Relaxed structures: Fm-3m TiN(100) on Immm CsO(013)

5 cells of TiN(100) on 1 of CsO(013), with [001] along [100]; the film is strained by +1.1% and −2.8% in the plane and +0.5% along its normal. The learned potential PET-MAD placed the film on the substrate, for up to three pairs of terminations. DFT then relaxed up to 6 Å on each side of the interface, with the rest of the substrate held and the rest of the film rigid, and the same atoms of each slab alone.

The interface (16 Cs, 30 N, 16 O and 30 Ti atoms), relaxed in r2SCAN+rVV10:
92
Lattice="4.2807 0 0 -2.1404 10.281 0 0 0 46.08" pbc="T T F"
Cs -0.048 7.293 6.7
O 2.097 5.916 8.031
O 2.099 7.325 8.577
Cs 2.122 2.928 8.759
Cs -0.034 6.006 10.049
O -0.017 1.727 10.327
O -0.015 3.157 10.78
Cs 2.135 9.099 11.042
Cs 2.13 1.789 12.278
O 0 7.72 12.588
O 0 9.123 13.136
Cs 0 4.765 13.451
Cs 2.14 7.744 14.597
O 2.14 3.385 14.912
O 2.14 4.788 15.46
Cs 2.14 0.43 15.775
Cs 0 3.409 16.921
O 2.14 9.331 17.235
O 0 0.453 17.784
Cs 2.14 6.375 18.098
Cs 0 9.355 19.244
O 0 4.996 19.559
O -0.003 6.391 20.075
Cs 0.009 2.033 20.532
Cs 2.132 5.012 21.662
O 2.148 0.703 22.127
O 2.152 2.147 22.465
Cs -0.074 8.205 22.637
O 2.053 6.763 23.889
Cs 0.004 0.88 24.13
O 2.06 8.009 24.687
Cs -0.082 6.29 25.633
N 1.79 1.786 28.63
N -0.349 3.844 28.635
N 1.792 5.896 28.643
N -0.347 7.952 28.649
N 1.792 10.013 28.641
Ti -0.349 1.785 28.823
Ti 1.79 3.839 28.83
Ti 1.796 7.961 28.813
Ti -0.348 10.011 28.816
Ti -0.353 5.896 28.855
N -0.35 1.784 30.8
N 1.79 3.842 30.805
N -0.351 5.898 30.824
N 1.792 7.955 30.801
N -0.35 10.009 30.798
Ti 1.79 1.784 30.853
Ti -0.349 3.841 30.855
Ti 1.79 5.901 30.851
Ti -0.347 7.955 30.85
Ti 1.79 10.008 30.85
Ti -0.349 1.785 32.907
Ti 1.79 3.84 32.908
Ti -0.349 5.897 32.91
Ti 1.791 7.955 32.907
Ti -0.35 10.011 32.906
N 1.79 1.785 32.962
N -0.351 3.841 32.964
N 1.791 5.898 32.964
N -0.35 7.955 32.963
N 1.791 10.011 32.961
N -0.348 1.785 35.035
N 1.792 3.841 35.035
N -0.348 5.898 35.035
N 1.792 7.954 35.035
N -0.348 10.01 35.035
Ti 1.79 1.786 35.066
Ti -0.35 3.842 35.066
Ti 1.79 5.898 35.066
Ti -0.351 7.955 35.066
Ti 1.79 10.011 35.066
Ti -0.349 1.784 37.152
N 1.793 1.784 37.173
N -0.348 3.84 37.173
Ti 1.791 3.84 37.152
Ti -0.349 5.896 37.152
N 1.792 5.896 37.173
N -0.348 7.952 37.173
Ti 1.791 7.952 37.152
Ti -0.349 10.008 37.152
N 1.792 10.008 37.173
Ti 1.794 1.783 39.161
Ti -0.347 3.84 39.161
Ti 1.794 5.896 39.161
Ti -0.347 7.952 39.161
Ti 1.794 10.008 39.161
N -0.346 1.785 39.356
N 1.794 3.841 39.356
N -0.346 5.898 39.356
N 1.794 7.954 39.356
N -0.346 10.01 39.356

The slab of Immm CsO(013) alone (16 Cs and 16 O atoms), relaxed in r2SCAN+rVV10:
32
Lattice="4.2807 0 0 -2.1404 10.281 0 0 0 33.6" pbc="T T F"
Cs -0.048 7.293 7.144
O 2.097 5.916 8.475
O 2.099 7.325 9.021
Cs 2.122 2.928 9.203
Cs -0.034 6.006 10.493
O -0.017 1.727 10.77
O -0.015 3.157 11.223
Cs 2.135 9.099 11.486
Cs 2.13 1.789 12.722
O 0 7.72 13.032
O 0 9.123 13.58
Cs 0 4.765 13.895
Cs 2.14 7.744 15.041
O 2.14 3.385 15.355
O 2.14 4.788 15.904
Cs 2.14 0.43 16.218
Cs 0 3.409 17.364
O 2.14 9.331 17.679
O 0 0.453 18.228
Cs 2.14 6.375 18.542
Cs 0 9.355 19.688
O 0 4.996 20.003
O 0.001 6.379 20.572
Cs 0.009 2.045 20.84
Cs 2.145 4.998 22.126
O 2.152 0.664 22.415
O 2.151 2.11 22.778
Cs 0.018 8.109 23.052
Cs 0.012 0.891 24.352
O 2.16 6.834 24.609
O 2.16 8.248 25.098
Cs 0.02 6.934 26.418

The strained slab of Fm-3m TiN(100) alone (30 N and 30 Ti atoms), relaxed in r2SCAN+rVV10:
60
Lattice="4.2807 0 0 -2.1404 10.281 0 0 0 24" pbc="T T F"
N 1.784 1.779 6.658
N -0.356 3.835 6.658
N 1.784 5.891 6.658
N -0.356 7.948 6.658
N 1.784 10.004 6.658
Ti -0.356 1.779 6.837
Ti 1.784 3.835 6.837
Ti -0.356 5.892 6.837
Ti 1.784 7.948 6.837
Ti -0.356 10.004 6.837
N -0.355 1.779 8.817
N 1.784 3.835 8.817
N -0.355 5.892 8.817
N 1.784 7.948 8.817
N -0.356 10.004 8.817
Ti 1.785 1.779 8.868
Ti -0.356 3.835 8.868
Ti 1.785 5.892 8.868
Ti -0.356 7.948 8.868
Ti 1.784 10.004 8.868
Ti -0.356 1.779 10.917
Ti 1.785 3.835 10.917
Ti -0.356 5.892 10.917
Ti 1.785 7.948 10.917
Ti -0.356 10.004 10.917
N 1.784 1.779 10.977
N -0.355 3.835 10.977
N 1.784 5.891 10.977
N -0.355 7.948 10.977
N 1.784 10.004 10.977
N -0.354 1.779 13.048
N 1.786 3.835 13.048
N -0.355 5.891 13.048
N 1.786 7.948 13.048
N -0.355 10.004 13.048
Ti 1.784 1.78 13.079
Ti -0.357 3.836 13.079
Ti 1.784 5.892 13.079
Ti -0.357 7.949 13.079
Ti 1.784 10.005 13.079
Ti -0.356 1.777 15.165
N 1.786 1.777 15.186
N -0.354 3.834 15.186
Ti 1.785 3.834 15.165
Ti -0.356 5.89 15.165
N 1.786 5.89 15.186
N -0.354 7.946 15.186
Ti 1.785 7.946 15.165
Ti -0.356 10.002 15.165
N 1.786 10.002 15.186
Ti 1.787 1.777 17.175
Ti -0.353 3.833 17.175
Ti 1.787 5.89 17.175
Ti -0.353 7.946 17.175
Ti 1.787 10.002 17.175
N -0.352 1.779 17.369
N 1.788 3.835 17.369
N -0.352 5.891 17.369
N 1.788 7.948 17.369
N -0.352 10.004 17.369
